Relaxed structures from a DFT study of Co on Al's site in GaAl7N8 (Cm)

They can include metastable forms and reference structures, such as a clean host or a free molecule. Learned potentials proposed many of the starting structures, and made any amorphous part.

A periodic cell (Al27CoGa4N32, atomic moments summing to 3.6 μB), relaxed in r2SCAN:
64
Lattice="-5.0094 -6.2314 -5.3961 5.0094 -6.2314 5.3961 -5.0098 -6.2314 5.3975" pbc="T T T"
Al -5.005 -7.796 -2.69
N -4.378 -9.348 -1.835
Al -2.484 -9.343 -1.801
N -4.475 -6.23 -1.78
Co -2.51 -6.23 -1.799
Al -2.484 -3.117 -1.801
N -6.91 -12.461 0.002
Al -5.002 -12.462 0.002
Ga -0.005 -12.462 0.001
N -6.966 -9.338 -0.005
Ga -5.015 -9.347 0
N -1.901 -9.348 0.002
Ga -0.009 -6.23 -0.004
N -1.901 -3.113 0.002
N -1.966 -6.231 0.061
Al -7.517 -10.903 0.89
N -4.391 -10.935 0.918
Al -2.499 -10.902 0.904
N 0.611 -10.874 0.925
N -4.402 -7.761 0.929
Al -2.511 -7.81 0.92
N 0.607 -7.817 0.923
Al -2.51 -4.651 0.919
N 0.607 -4.643 0.923
N 0.611 -1.587 0.925
N -6.877 -14.05 2.661
Al -4.987 -14.02 2.701
N -1.897 -14.024 2.698
N -6.878 -10.873 2.66
Al -4.988 -10.903 2.701
N -1.897 -10.899 2.699
Al 0.004 -10.895 2.706
Al -5.008 -7.787 2.709
N -1.897 -7.795 2.71
Al 0.002 -7.789 2.705
N -1.897 -4.665 2.71
Al 0.002 -4.67 2.705
N -4.412 -15.58 3.602
Al -2.511 -15.573 3.593
N -4.379 -12.462 3.562
Al -2.479 -12.462 3.598
N -4.412 -9.343 3.602
Al -2.511 -9.35 3.593
N 0.631 -9.344 3.561
N -4.384 -6.23 3.563
Al -2.488 -6.23 3.595
N 0.593 -6.229 3.596
Al 2.497 -6.23 3.593
Al -5.003 -15.578 5.401
N -1.914 -12.461 5.409
Al -0.009 -12.462 5.422
N -1.957 -9.353 5.391
Al -5.003 -9.345 5.401
Ga -0.006 -9.346 5.396
N 3.053 -6.23 5.394
Al -2.508 -14.018 6.306
Al -2.508 -10.905 6.306
N 0.608 -10.932 6.326
Al -2.507 -7.788 6.286
N 0.619 -7.757 6.313
Al 2.511 -7.789 6.3
N -1.899 -14.014 8.1
N -1.899 -10.908 8.1
Al 0.001 -10.905 8.105

A periodic cell (Al27CoGa4N32, charge +2), relaxed in r2SCAN:
64
Lattice="-5.0094 -6.2314 -5.3961 5.0094 -6.2314 5.3961 -5.0098 -6.2314 5.3975" pbc="T T T"
Al -4.995 -7.838 -2.724
Al -7.511 -9.353 -1.805
N -4.385 -9.358 -1.836
Al -2.511 -9.384 -1.762
N -4.334 -6.233 -1.803
Co -2.511 -6.232 -1.807
N -1.968 -6.232 -0.091
N -6.966 -9.36 0.009
Ga -5.017 -9.356 0.002
N -1.895 -9.36 0.005
N -1.894 -3.104 0.006
Al -4.991 -6.232 0.056
Al -7.534 -10.932 0.857
N -4.4 -10.938 0.929
Al -2.494 -10.915 0.91
N 0.615 -10.877 0.911
N -4.39 -7.77 0.92
Al -2.519 -7.845 0.905
N 0.61 -7.814 0.911
Al -2.52 -4.62 0.904
N 0.61 -4.65 0.911
N 0.615 -1.587 0.911
N -6.927 -13.953 2.74
Al -4.948 -14.006 2.711
N -1.872 -14.019 2.711
N -6.927 -10.974 2.74
Al -4.948 -10.921 2.71
N -1.872 -10.908 2.711
Al 0.015 -10.858 2.673
Al -5 -7.791 2.704
N -1.894 -7.786 2.678
Al 0.006 -7.78 2.695
N -1.895 -4.678 2.677
Al 0.006 -4.686 2.695
N -4.416 -15.571 3.59
N -4.352 -12.464 3.559
Al -2.463 -12.463 3.602
N -4.415 -9.357 3.59
Al -2.5 -9.342 3.591
N 0.625 -9.338 3.561
Al 2.499 -9.312 3.634
N -4.385 -6.232 3.554
Al -2.492 -6.232 3.578
N 0.599 -6.232 3.591
Al 2.497 -6.232 3.589
Al -4.998 -15.578 5.392
Ga -4.95 -12.464 5.378
N -1.873 -12.464 5.397
Al -4.998 -9.349 5.391
N -1.956 -9.335 5.406
Ga -0.007 -9.34 5.399
N -1.895 -6.232 5.383
Al 0.015 -6.232 5.39
N 3.05 -6.232 5.39
Al -2.495 -14.022 6.297
Al -2.496 -10.906 6.297
N 0.619 -10.927 6.316
Al -2.524 -7.763 6.252
N 0.61 -7.757 6.326
Al 2.515 -7.78 6.306
N -1.893 -14.034 8.091
N -1.893 -10.893 8.09
Al 0.008 -10.905 8.1
Ga -0.014 -12.464 10.778

A periodic cell (Al27CoGa4N32, charge +2, atomic moments summing to 1.8 μB), relaxed in r2SCAN:
64
Lattice="-5.0094 -6.2314 -5.3961 5.0094 -6.2314 5.3961 -5.0098 -6.2314 5.3975" pbc="T T T"
Al -4.993 -7.829 -2.717
N -4.387 -9.351 -1.833
Al -2.513 -9.365 -1.766
N -4.338 -6.23 -1.779
Co -2.475 -6.229 -1.772
N -6.974 -9.351 0.007
Ga -5.022 -9.353 0.005
N -1.903 -9.345 0.007
N -2.02 -6.232 0.004
N -1.903 -3.116 0.007
Al -4.996 -6.23 0.063
Al -7.535 -10.927 0.85
N -4.393 -10.937 0.926
Al -2.49 -10.911 0.907
N 0.61 -10.874 0.912
N -4.399 -7.77 0.929
Al -2.523 -7.84 0.938
N 0.597 -7.811 0.917
Al -2.523 -4.621 0.938
N 0.597 -4.649 0.917
N 0.61 -1.586 0.912
N -6.922 -13.952 2.684
Al -4.958 -14.003 2.7
N -1.876 -14.014 2.711
N -6.924 -10.97 2.682
Al -4.958 -10.92 2.7
N -1.876 -10.909 2.711
Al 0.017 -10.862 2.679
Al -5.009 -7.792 2.712
N -1.901 -7.798 2.706
Al -0.002 -7.78 2.707
N -1.901 -4.662 2.705
Al -0.002 -4.681 2.707
N -4.426 -15.562 3.595
Al -2.509 -15.572 3.598
N -4.37 -12.461 3.57
Al -2.471 -12.461 3.606
N -4.426 -9.361 3.595
Al -2.51 -9.351 3.599
N 0.623 -9.341 3.563
Al 2.497 -9.326 3.63
N -4.394 -6.23 3.557
Al -2.497 -6.23 3.58
N 0.593 -6.23 3.596
Al 2.489 -6.229 3.594
Al -5.009 -15.576 5.396
Ga -4.977 -12.462 5.394
N -1.883 -12.461 5.403
Al -5.009 -9.347 5.396
N -1.965 -9.341 5.405
Ga -0.013 -9.339 5.401
N -1.899 -6.23 5.378
Al 0.009 -6.23 5.393
N 3.046 -6.23 5.39
Ga 4.991 -6.23 5.386
Al -2.526 -7.764 6.247
Al -2.501 -14.019 6.302
Al -2.502 -10.904 6.302
N 0.611 -10.923 6.325
N 0.616 -7.755 6.322
Al 2.519 -7.782 6.302
N -1.902 -14.033 8.096
N -1.902 -10.889 8.096
Al 0.001 -10.9 8.108

A periodic cell (Al27CoGa4N32, charge +2, atomic moments summing to 3.6 μB), relaxed in r2SCAN:
64
Lattice="-5.0094 -6.2314 -5.3961 5.0094 -6.2314 5.3961 -5.0098 -6.2314 5.3975" pbc="T T T"
Al -5.001 -7.844 -2.722
N -4.386 -9.356 -1.831
Al -2.502 -9.382 -1.774
N -4.383 -6.23 -1.79
Co -2.525 -6.23 -1.794
Ga -5.018 -9.35 0.005
N -1.899 -9.352 0.008
N -6.972 -9.347 0.005
N -1.992 -6.23 -0.016
N -1.898 -3.108 0.008
Al -5.006 -6.23 0.066
Al -7.522 -10.918 0.868
N -4.401 -10.934 0.931
Al -2.496 -10.91 0.906
N 0.616 -10.874 0.916
N -4.396 -7.765 0.926
Al -2.517 -7.836 0.926
N 0.6 -7.811 0.916
Al -2.517 -4.624 0.926
N 0.6 -4.649 0.916
N 0.616 -1.586 0.916
N -6.933 -14.01 2.711
Al -4.972 -14.013 2.704
N -1.884 -14.016 2.71
N -6.933 -10.913 2.711
Al -4.972 -10.91 2.705
N -1.884 -10.907 2.71
Al 0.008 -10.848 2.674
Al -5.007 -7.784 2.71
N -1.9 -7.792 2.7
Al 0 -7.776 2.704
N -1.9 -4.668 2.7
Al 0 -4.685 2.704
N -4.424 -15.569 3.594
Al -2.507 -15.579 3.597
N -4.379 -12.462 3.56
Al -2.479 -12.461 3.601
N -4.424 -9.354 3.594
Al -2.507 -9.344 3.597
N 0.623 -9.335 3.565
Al 2.508 -9.309 3.623
N -4.384 -6.23 3.562
Al -2.491 -6.23 3.593
N 0.595 -6.23 3.598
Al 2.495 -6.23 3.59
Al -5.003 -15.576 5.396
Ga -4.964 -12.461 5.387
N -1.89 -12.461 5.397
Al -5.003 -9.347 5.396
N -1.963 -9.345 5.401
Ga -0.008 -9.342 5.401
N -1.895 -6.23 5.397
Al 0.012 -6.23 5.395
N 3.048 -6.23 5.393
Ga 4.999 -6.23 5.388
Al -2.498 -14.016 6.305
Al -2.498 -10.906 6.305
N 0.614 -10.927 6.322
Al -2.513 -7.774 6.265
N 0.608 -7.757 6.327
Al 2.513 -7.781 6.303
N -1.899 -14.019 8.095
N -1.898 -10.904 8.095
Al 0.002 -10.908 8.106

A periodic cell (Al27CoGa4N32, charge -2, atomic moments summing to 1.9 μB), relaxed in r2SCAN:
64
Lattice="-5.0094 -6.2314 -5.3961 5.0094 -6.2314 5.3961 -5.0098 -6.2314 5.3975" pbc="T T T"
Ga -5.006 -6.23 -5.386
Al -4.998 -7.773 -2.683
N -4.383 -9.35 -1.837
Al -2.481 -9.329 -1.808
N -4.669 -6.23 -1.78
Co -2.559 -6.228 -1.845
Al -2.48 -3.129 -1.808
Al -5.006 -12.462 0.004
N -1.95 -12.462 0.001
N -6.968 -9.337 -0.013
Ga -5.022 -9.344 0
N -1.898 -9.345 0.005
Ga -0.024 -6.23 -0.011
N -1.897 -3.115 0.004
N -1.922 -6.23 0.129
Al -7.51 -10.921 0.941
N -4.377 -10.936 0.903
Al -2.496 -10.894 0.9
N 0.606 -10.867 0.919
N -4.402 -7.761 0.937
Al -2.501 -7.779 0.904
N 0.619 -7.827 0.928
Al -2.5 -4.68 0.905
N 0.619 -4.633 0.929
N 0.606 -1.593 0.918
N -6.825 -14.173 2.617
N -6.828 -10.753 2.618
Al -5.004 -14.021 2.695
N -1.916 -14.046 2.684
Al -5.003 -10.904 2.696
N -1.916 -10.877 2.683
Al 0.01 -10.918 2.714
Al -5.012 -7.791 2.71
N -1.897 -7.801 2.718
Al -0.001 -7.795 2.7
N -1.897 -4.66 2.718
Al -0.001 -4.666 2.7
N -4.403 -15.588 3.607
Al -2.512 -15.576 3.595
N -4.352 -12.462 3.556
Al -2.431 -12.461 3.599
N -4.404 -9.336 3.606
Al -2.512 -9.348 3.595
N 0.626 -9.341 3.559
N -4.38 -6.231 3.563
Al -2.48 -6.23 3.595
N 0.588 -6.23 3.594
Al 2.493 -6.23 3.599
Al -5.001 -15.574 5.4
N -1.928 -12.462 5.437
Al -0.005 -12.461 5.401
Al -5.001 -9.35 5.4
N -1.958 -9.353 5.383
Ga -0.012 -9.348 5.396
N -1.896 -6.23 5.389
Al -2.504 -14.023 6.317
Al -2.503 -10.899 6.316
N 0.608 -10.93 6.335
Al -2.5 -7.77 6.338
N 0.633 -7.755 6.299
Al 2.514 -7.798 6.297
N -1.898 -13.994 8.114
N -1.899 -10.929 8.114
Al -0.004 -10.901 8.108

A periodic cell (Al27CoGa4N32, charge -4), relaxed in r2SCAN:
64
Lattice="-5.0094 -6.2314 -5.3961 5.0094 -6.2314 5.3961 -5.0098 -6.2314 5.3975" pbc="T T T"
Al -4.95 -7.772 -2.681
N -4.417 -9.374 -1.849
N -4.589 -6.223 -1.793
Al -2.487 -3.138 -1.809
Al -2.504 -9.19 -1.723
Co -2.217 -6.806 -1.444
Ga -0.195 -6.357 -0.187
Ga -0.018 -12.44 -0.004
N -6.981 -9.316 0
Ga -5.036 -9.343 -0.016
Al -0.021 -9.314 -0.002
Al -4.936 -6.218 0
N -1.924 -3.078 0.01
Al -0.015 -3.141 -0.006
N -1.885 -9.491 0.077
N -2.03 -6.106 0.357
Al -2.529 -7.804 0.746
Al -2.523 -10.956 0.94
Al -7.499 -10.903 0.933
N -4.409 -10.94 0.893
N 0.629 -10.866 0.908
N -4.443 -7.782 0.946
N 0.627 -7.823 0.938
N 0.585 -4.667 0.885
N 0.579 -1.585 0.882
Al -2.567 -4.568 0.977
N -6.882 -14.229 2.428
N -6.847 -10.765 2.623
N -1.876 -14.04 2.688
Al -5.031 -10.908 2.695
N -1.858 -10.879 2.685
Al 0.054 -10.912 2.709
Al -5.035 -7.782 2.705
N -1.925 -7.81 2.68
Al -0.033 -7.789 2.677
Al -0.021 -4.674 2.66
Al -5.113 -13.934 2.812
N -1.917 -4.609 2.756
N -4.201 -12.383 3.469
Al -2.526 -9.356 3.541
N -4.41 -6.206 3.542
Al -2.505 -6.221 3.53
N -4.411 -15.566 3.608
Al -2.528 -15.537 3.617
Al -2.351 -12.443 3.608
N -4.423 -9.325 3.596
N 0.622 -9.326 3.565
N 0.559 -6.231 3.59
Al 2.466 -6.206 3.603
N -1.991 -9.374 5.32
N -1.927 -6.219 5.344
Ga -0.051 -9.305 5.402
N 3.039 -6.252 5.399
Al -0.024 -6.236 5.399
N -1.88 -12.45 5.452
Al -2.544 -7.798 6.208
Al -2.508 -13.993 6.323
Al -2.538 -10.899 6.314
N 0.552 -10.871 6.35
Al 2.481 -7.782 6.324
N 0.601 -7.735 6.334
N -1.919 -13.981 8.132
N -1.95 -10.894 8.133
Al -0.066 -10.853 8.114

A periodic cell (Al27CoGa4N32, charge -3, atomic moments summing to 1.3 μB), relaxed in r2SCAN:
64
Lattice="-5.0094 -6.2314 -5.3961 5.0094 -6.2314 5.3961 -5.0098 -6.2314 5.3975" pbc="T T T"
Ga -5.005 -6.228 -5.382
Al -4.908 -7.729 -2.674
Co -2.703 -6.404 -2.216
Al -7.482 -9.354 -1.776
N -4.388 -9.358 -1.823
Al -2.483 -9.306 -1.788
Al -2.483 -3.129 -1.79
N -4.726 -6.171 -1.735
N -1.951 -12.452 0.01
N -6.98 -9.377 0.033
Ga -5.04 -9.355 0.014
N -1.898 -9.345 0.015
Ga -0.051 -6.229 -0.031
N -1.907 -3.116 0.012
N -1.929 -6.224 0.105
N -4.375 -10.941 0.917
Al -2.493 -10.885 0.916
N 0.572 -10.849 0.911
N -4.411 -7.762 0.944
Al -2.507 -7.762 0.871
N 0.617 -7.819 0.928
Al -2.503 -4.689 0.886
N 0.618 -4.636 0.925
N 0.557 -1.616 0.878
Al -7.543 -11.039 1.02
N -6.719 -14.238 2.629
Al -4.929 -14.027 2.706
N -1.879 -14.045 2.71
Al -5.004 -10.91 2.714
N -1.922 -10.856 2.698
Al 0.003 -10.893 2.713
N -6.823 -10.76 2.685
Al -5.011 -7.792 2.719
N -1.9 -7.797 2.7
Al -0.006 -7.786 2.695
N -1.889 -4.657 2.701
Al 0.001 -4.66 2.695
N -4.359 -15.593 3.622
N -4.316 -12.458 3.562
Al -2.387 -12.455 3.62
N -4.4 -9.336 3.605
Al -2.512 -9.326 3.615
N 0.622 -9.324 3.567
N -4.378 -6.225 3.561
Al -2.474 -6.224 3.574
N 0.604 -6.226 3.579
Al 2.501 -6.225 3.604
N -1.85 -6.229 5.327
Al -5.002 -15.562 5.395
Al -0.01 -12.446 5.437
Al -5.016 -9.365 5.388
N -1.976 -9.313 5.411
Ga -0.031 -9.325 5.412
Al 0.025 -6.231 5.389
N -1.932 -12.458 5.472
Al -2.507 -14.038 6.328
Al -2.506 -10.875 6.329
N 0.603 -10.911 6.349
Al 2.55 -7.797 6.319
N 0.669 -7.746 6.3
Al -2.542 -7.655 6.417
N -1.897 -13.995 8.128
N -1.897 -10.922 8.13
Al 0.001 -10.885 8.121

A periodic cell (Al27CoGa4N32, charge -1, atomic moments summing to 2.7 μB), relaxed in r2SCAN:
64
Lattice="-5.0094 -6.2314 -5.3961 5.0094 -6.2314 5.3961 -5.0098 -6.2314 5.3975" pbc="T T T"
Ga -5.009 -6.231 -5.392
Al -5.013 -7.786 -2.69
N -4.381 -9.346 -1.836
Al -2.48 -9.345 -1.807
N -4.564 -6.23 -1.796
Co -2.539 -6.23 -1.808
Al -2.481 -3.115 -1.807
N -6.912 -12.461 0.004
Al -5.007 -12.462 0.007
N -1.954 -12.462 0.001
N -6.963 -9.332 -0.012
Ga -5.013 -9.342 -0.001
N -1.899 -9.346 0.005
Ga -0.012 -6.23 0
N -1.9 -3.115 0.005
N -1.925 -6.23 0.104
Al -7.506 -10.896 0.91
N -4.388 -10.934 0.913
Al -2.502 -10.897 0.901
N 0.613 -10.872 0.922
N -4.396 -7.758 0.93
Al -2.497 -7.788 0.914
N 0.62 -7.826 0.929
Al -2.497 -4.673 0.915
N 0.62 -4.634 0.929
N 0.614 -1.588 0.922
N -6.868 -14.111 2.646
N -6.868 -10.811 2.645
Al -5.01 -14.02 2.699
N -1.912 -14.033 2.691
Al -5.011 -10.904 2.699
N -1.913 -10.89 2.691
Al -0.004 -10.906 2.706
Al -5.007 -7.787 2.706
N -1.895 -7.799 2.719
Al 0.003 -7.794 2.704
N -1.894 -4.661 2.72
Al 0.003 -4.667 2.703
N -4.411 -15.583 3.604
Al -2.514 -15.572 3.593
N -4.375 -12.462 3.559
Al -2.47 -12.462 3.598
Al -2.515 -9.35 3.592
N -4.412 -9.34 3.603
N 0.628 -9.347 3.56
N -4.38 -6.23 3.562
Al -2.483 -6.23 3.598
N 0.589 -6.23 3.598
Al 2.495 -6.23 3.598
Al -5.001 -15.576 5.402
N -1.916 -12.461 5.416
Al -0.001 -12.462 5.399
N -1.955 -9.359 5.383
Al -5.002 -9.347 5.402
Ga -0.005 -9.349 5.395
Al -2.502 -14.016 6.309
Al -2.502 -10.907 6.309
N 0.613 -10.934 6.325
Al -2.496 -7.795 6.306
N 0.621 -7.758 6.309
Al 2.508 -7.795 6.298
N -1.895 -13.999 8.105
N -1.895 -10.924 8.105
Al 0.003 -10.904 8.102

A periodic cell (Al27CoGa4N32, charge +1, atomic moments summing to 0.9 μB), relaxed in r2SCAN:
64
Lattice="-5.0094 -6.2314 -5.3961 5.0094 -6.2314 5.3961 -5.0098 -6.2314 5.3975" pbc="T T T"
Al -4.991 -7.813 -2.703
Al -2.503 -9.354 -1.769
N -4.384 -9.348 -1.828
N -4.358 -6.23 -1.779
Co -2.481 -6.225 -1.771
Al -5 -12.46 0.003
N -1.959 -12.46 0.002
N -6.97 -9.347 0.008
Ga -5.019 -9.349 0.009
N -1.901 -9.344 0.016
Al 0.005 -9.338 0.007
Al -4.983 -6.23 0.047
N -1.991 -6.234 0.029
N -1.902 -3.115 0.015
Al 0.005 -3.12 0.007
Al -7.526 -10.92 0.872
N -4.395 -10.935 0.931
Al -2.496 -10.906 0.913
N 0.611 -10.873 0.919
N -4.399 -7.768 0.938
Al -2.52 -7.821 0.937
N 0.61 -7.812 0.925
Al -2.52 -4.64 0.935
N 0.609 -4.647 0.925
N 0.611 -1.585 0.92
N -6.924 -13.978 2.693
Al -4.982 -13.999 2.707
N -1.879 -14.012 2.713
N -6.922 -10.937 2.686
Al -4.983 -10.919 2.705
N -1.878 -10.908 2.714
Al 0.02 -10.877 2.693
Al -5.008 -7.791 2.714
N -1.897 -7.796 2.713
Al 0.003 -7.783 2.708
N -1.898 -4.663 2.712
Al 0.002 -4.675 2.708
N -4.425 -15.562 3.599
Al -2.51 -15.57 3.6
N -4.375 -12.459 3.574
Al -2.48 -12.46 3.61
N -4.425 -9.358 3.6
Al -2.51 -9.35 3.602
N 0.625 -9.342 3.569
Al 2.507 -9.332 3.624
N -4.388 -6.228 3.561
Al -2.491 -6.229 3.592
N 0.593 -6.228 3.601
Al 2.492 -6.228 3.599
Ga -5.002 -12.461 5.402
N -1.878 -12.46 5.405
N -1.961 -9.341 5.408
Ga -0.01 -9.342 5.405
N -1.899 -6.228 5.389
Ga 4.997 -6.229 5.391
Al -2.499 -14.014 6.307
Al -2.5 -10.906 6.307
N 0.61 -10.924 6.333
Al -2.517 -7.767 6.27
N 0.613 -7.755 6.328
Al 2.512 -7.783 6.308
N -1.898 -14.023 8.103
N -1.899 -10.894 8.103
Al 0.001 -10.898 8.11

A periodic cell (Al27CoGa4N32, charge +1, atomic moments summing to 2.7 μB), relaxed in r2SCAN:
64
Lattice="-5.0094 -6.2314 -5.3961 5.0094 -6.2314 5.3961 -5.0098 -6.2314 5.3975" pbc="T T T"
Al -4.985 -7.83 -2.706
N -4.374 -9.359 -1.833
Al -2.485 -9.362 -1.789
N -4.39 -6.222 -1.787
Co -2.501 -6.24 -1.77
N -6.909 -12.458 0.001
Al -5.001 -12.461 0.002
Ga -5.012 -9.351 0.001
N -1.899 -9.355 0.006
N -6.964 -9.343 0
N -2.004 -6.221 0.045
N -1.904 -3.105 0.003
Al -4.997 -6.233 0.052
Al -7.524 -10.908 0.879
N -4.397 -10.936 0.931
Al -2.496 -10.909 0.906
N 0.611 -10.874 0.914
N -4.392 -7.767 0.93
Al -2.51 -7.832 0.927
N 0.606 -7.812 0.919
N 0.598 -4.653 0.914
Al -2.522 -4.623 0.931
N 0.608 -1.587 0.916
N -6.924 -14.025 2.671
Al -4.994 -14.02 2.708
N -1.875 -14.011 2.707
N -6.919 -10.903 2.684
Al -4.992 -10.911 2.705
N -1.88 -10.909 2.706
Al 0.019 -10.857 2.685
Al -5.007 -7.787 2.71
N -1.898 -7.793 2.709
Al 0.001 -7.779 2.704
N -1.897 -4.661 2.708
Al 0.002 -4.679 2.704
N -4.415 -15.573 3.595
Al -2.504 -15.57 3.597
N -4.386 -12.465 3.562
Al -2.487 -12.46 3.598
N -4.421 -9.354 3.595
Al -2.51 -9.35 3.593
N 0.627 -9.332 3.566
Al 2.514 -9.332 3.604
N -4.384 -6.23 3.559
Al -2.49 -6.227 3.594
N 0.593 -6.229 3.599
Al 2.495 -6.231 3.588
Al -5.003 -15.574 5.396
Ga -5.004 -12.469 5.388
N -1.888 -12.463 5.394
N -1.965 -9.35 5.392
Al -5.008 -9.349 5.396
Ga -0.013 -9.339 5.399
N 3.047 -6.231 5.391
Ga 4.997 -6.23 5.388
Al -2.498 -14.017 6.303
Al -2.503 -10.909 6.3
N 0.606 -10.924 6.324
Al -2.517 -7.781 6.266
N 0.61 -7.756 6.329
Al 2.511 -7.782 6.304
N -1.897 -14.018 8.096
N -1.9 -10.908 8.093
Al -0.001 -10.905 8.106

A periodic cell (Al27CoGa4N32, charge +1, atomic moments summing to 4.4 μB), relaxed in r2SCAN:
64
Lattice="-5.0094 -6.2314 -5.3961 5.0094 -6.2314 5.3961 -5.0098 -6.2314 5.3975" pbc="T T T"
Al -5.014 -7.819 -2.71
Al -2.498 -9.373 -1.781
N -4.384 -9.348 -1.834
N -4.426 -6.23 -1.801
Co -2.515 -6.23 -1.8
N -6.908 -12.461 0.006
Al -5 -12.462 0.001
N -6.967 -9.346 0.003
Ga -5.017 -9.348 0.002
N -1.9 -9.35 0.006
N -1.953 -6.23 0.007
N -1.9 -3.111 0.006
Al -7.523 -10.912 0.881
N -4.399 -10.934 0.925
Al -2.502 -10.907 0.907
N 0.613 -10.875 0.921
N -4.394 -7.759 0.922
Al -2.511 -7.821 0.92
N 0.608 -7.818 0.923
Al -2.511 -4.64 0.92
N 0.608 -4.642 0.922
N 0.613 -1.585 0.921
N -6.905 -14.028 2.701
Al -4.975 -14.018 2.705
N -1.896 -14.023 2.705
N -6.905 -10.895 2.7
Al -4.975 -10.906 2.705
N -1.897 -10.9 2.705
Al -0.006 -10.872 2.686
Al -5.006 -7.785 2.706
N -1.898 -7.79 2.703
Al 0.002 -7.784 2.704
N -1.898 -4.669 2.703
Al 0.002 -4.676 2.705
N -4.42 -15.577 3.599
Al -2.512 -15.579 3.597
N -4.38 -12.462 3.563
Al -2.482 -12.462 3.598
N -4.42 -9.347 3.598
Al -2.512 -9.344 3.597
N 0.625 -9.343 3.562
Al 2.511 -9.319 3.615
N -4.385 -6.23 3.561
Al -2.49 -6.23 3.596
N 0.593 -6.23 3.597
Al 2.495 -6.23 3.592
Al -5.003 -15.577 5.4
Ga -4.977 -12.462 5.398
N -1.898 -12.462 5.401
Al 0 -12.461 5.431
Al -5.003 -9.345 5.4
N -1.959 -9.345 5.4
Ga -0.008 -9.344 5.399
N 3.049 -6.23 5.394
Ga 4.999 -6.23 5.392
Al -2.502 -14.018 6.303
Al -2.502 -10.906 6.302
N 0.615 -10.933 6.319
Al -2.514 -7.779 6.277
N 0.61 -7.758 6.321
Al 2.507 -7.785 6.304
N -1.897 -14.016 8.095
N -1.897 -10.907 8.095
Al 0.003 -10.907 8.102

A periodic cell (Al27CoGa4N32, atomic moments summing to 3.6 μB), relaxed in r2SCAN:
64
Lattice="-5.0094 -6.2314 -5.3961 5.0094 -6.2314 5.3961 -5.0098 -6.2314 5.3975" pbc="T T T"
Al -5.011 -7.789 -2.695
N -4.391 -9.346 -1.836
Al -2.494 -9.349 -1.8
N -4.422 -6.23 -1.8
Al -2.519 -6.246 -1.79
Al -2.484 -3.117 -1.799
N -6.976 -9.294 -0.034
Ga -5.019 -9.349 0.002
N -1.912 -9.342 0.002
Al -0.007 -9.328 -0.006
Al -5.004 -6.231 0.004
N -1.959 -6.237 0.01
Ga -0.007 -6.227 -0.001
N -1.899 -3.117 0.006
Co -7.505 -10.903 0.905
N -4.394 -10.933 0.924
Al -2.497 -10.901 0.907
N 0.563 -10.858 0.915
N -4.402 -7.76 0.923
Al -2.507 -7.794 0.912
N 0.611 -7.814 0.923
Al -2.501 -4.672 0.906
N 0.612 -4.641 0.924
N 0.611 -1.585 0.922
N -6.91 -14.021 2.705
Al -5.009 -14.014 2.7
N -1.899 -14.018 2.695
Al -4.991 -10.905 2.708
N -1.897 -10.899 2.705
Al 0.004 -10.896 2.709
Al -5.005 -7.787 2.704
N -1.896 -7.795 2.703
Al 0.003 -7.792 2.704
N -1.899 -4.672 2.703
Al 0.001 -4.672 2.702
N -6.883 -10.929 2.757
N -4.425 -15.576 3.593
Al -2.523 -15.575 3.57
N -4.38 -12.466 3.563
Al -2.485 -12.461 3.598
N -4.411 -9.342 3.601
Al -2.508 -9.346 3.598
N 0.631 -9.345 3.563
N -4.38 -6.23 3.558
Al -2.485 -6.233 3.6
N 0.599 -6.23 3.59
Al 2.501 -6.231 3.592
N -1.901 -12.455 5.401
N -1.954 -9.355 5.398
Al -5.002 -9.346 5.401
Ga -0.002 -9.347 5.399
N -1.869 -6.285 5.389
Al 0.026 -6.234 5.397
N 3.053 -6.231 5.394
Al -2.509 -13.999 6.313
Al -2.504 -10.908 6.306
N 0.614 -10.937 6.32
Al -2.507 -7.8 6.308
N 0.62 -7.762 6.322
Al 2.511 -7.792 6.298
N -1.896 -14.018 8.102
N -1.899 -10.908 8.1
Al 0 -10.908 8.099
Ga -0.001 -12.462 10.786

A periodic cell (Al27CoGa4N32, charge +2), relaxed in r2SCAN:
64
Lattice="-5.0094 -6.2314 -5.3961 5.0094 -6.2314 5.3961 -5.0098 -6.2314 5.3975" pbc="T T T"
Al -5.024 -7.79 -2.68
N -4.396 -9.339 -1.819
Al -2.488 -9.348 -1.786
Al -2.543 -6.272 -1.794
N -4.425 -6.23 -1.793
Al -4.954 -12.438 0.018
N -1.943 -12.447 0.017
N -6.989 -9.401 0.05
Ga -4.964 -9.347 0.015
N -1.881 -9.341 0.021
N -1.961 -6.214 -0.014
Ga -0.008 -6.209 0
N -1.909 -3.113 -0.008
Al -0.001 -3.12 0.004
N -6.94 -12.391 0.052
Co -7.519 -10.896 0.91
N -4.374 -10.921 0.927
Al -2.487 -10.888 0.919
N 0.695 -10.869 0.927
N -4.403 -7.754 0.925
Al -2.498 -7.776 0.913
N 0.603 -7.801 0.934
Al -2.517 -4.661 0.897
N 0.61 -4.634 0.928
N 0.597 -1.586 0.934
N -6.937 -10.896 2.627
N -6.912 -14.017 2.714
Al -5.012 -14.005 2.704
N -1.911 -14.028 2.723
Al -4.958 -10.893 2.69
N -1.88 -10.891 2.706
Al -5.011 -7.778 2.705
N -1.909 -7.769 2.721
Al -0.011 -7.772 2.716
N -1.902 -4.659 2.695
Al 0 -4.662 2.703
Al 0.007 -10.894 2.763
N -4.424 -15.569 3.597
Al -2.543 -15.591 3.557
Al -2.494 -12.456 3.602
N -4.398 -12.445 3.558
N -4.43 -9.341 3.597
Al -2.516 -9.332 3.597
N 0.619 -9.329 3.565
Al 2.492 -9.284 3.608
N -4.394 -6.217 3.563
Al -2.518 -6.198 3.56
N 0.58 -6.217 3.614
Al 2.494 -6.208 3.604
Al -4.999 -15.522 5.38
N -1.909 -12.469 5.404
Al 0 -12.454 5.41
N -1.963 -9.321 5.398
Ga -0.01 -9.336 5.406
Ga -5.018 -6.27 5.376
Al -2.512 -10.897 6.311
N 0.601 -10.925 6.322
Al 2.506 -7.789 6.31
N 0.605 -7.743 6.321
Al -2.534 -13.973 6.351
Al -2.536 -7.808 6.35
N -1.901 -13.995 8.111
N -1.911 -10.897 8.104
Al -0.017 -10.895 8.096
